Relaxed point defects in AuVO4 (C2/c)

Each is one defect in a periodic cell, named by the atoms that it adds and removes. Nearby atoms may have rearranged, and its site needn't be the most stable one. Unless it was free, the lattice is the bulk crystal's, which may come from another functional.

One O vacancy (Au12O47V12), relaxed in r2SCAN:
71
Lattice="-8.9585 -4.5638 -0.5297 -5.0396 2.2819 8.7297 -9.5188 13.6915 8.4648" pbc="T T T"
Au -7.018 -3.353 -0.018
O -3.902 -1.14 0.737
V -8.829 -2.451 1.631
V -4.551 -0.091 1.937
O -7.869 -1.276 2.358
O -3.291 0.897 2.542
O -9.652 1.163 2.908
O -5.205 3.416 3.238
Au -11.382 1.022 3.809
Au -6.976 -1.095 4.108
Au -6.973 3.368 4.085
O -13.105 0.839 4.691
O -8.733 3.289 4.938
O -8.711 -1.127 5.022
O -4.081 1.041 5.204
O -10.55 1.251 5.564
O -10.686 6.006 5.616
O -6.123 8.217 5.846
O -6.179 3.547 5.865
V -13.832 4.637 5.94
V -9.334 2.277 6.185
V -9.444 7 6.238
O -12.59 3.618 6.539
V -4.971 4.609 6.483
O -12.583 8.265 6.661
O -8.095 1.286 6.83
O -14.631 1.31 6.883
O -8.275 5.925 6.87
O -8.107 10.435 6.854
O -13.002 -0.871 7.019
O -14.445 5.641 7.188
O -9.97 3.31 7.394
O -10.021 7.997 7.5
Au -16.195 5.679 8.069
Au -11.711 3.397 8.279
Au -11.761 8.024 8.405
Au -7.272 5.671 8.497
O -13.456 3.471 9.17
O -13.521 8.118 9.274
O -15.042 0.58 9.456
O -8.948 5.629 9.537
O -8.988 10.269 9.49
O -15.321 5.486 9.808
O -10.819 3.19 10.01
O -10.764 12.382 10.026
O -10.841 7.696 10.115
O -15.501 10.054 10.079
V -14.077 4.474 10.413
V -14.171 9.081 10.535
V -9.606 6.683 10.722
V -9.612 11.303 10.703
O -17.289 3.105 10.793
O -17.308 7.699 10.817
O -12.839 5.47 11.044
O -12.938 10.119 11.119
O -19.07 10.268 11.265
O -14.747 12.648 11.653
O -14.711 8.014 11.77
O -10.32 10.334 11.925
Au -20.837 10.184 12.206
Au -16.498 7.974 12.582
Au -12.051 10.309 12.845
O -18.27 7.92 13.413
O -13.79 10.27 13.752
O -19.973 10.336 13.938
O -15.571 12.774 14.277
V -18.894 11.48 14.69
V -14.314 13.758 14.902
O -19.709 12.32 15.843
O -14.973 14.771 16.115
Au -16.719 14.807 17.024
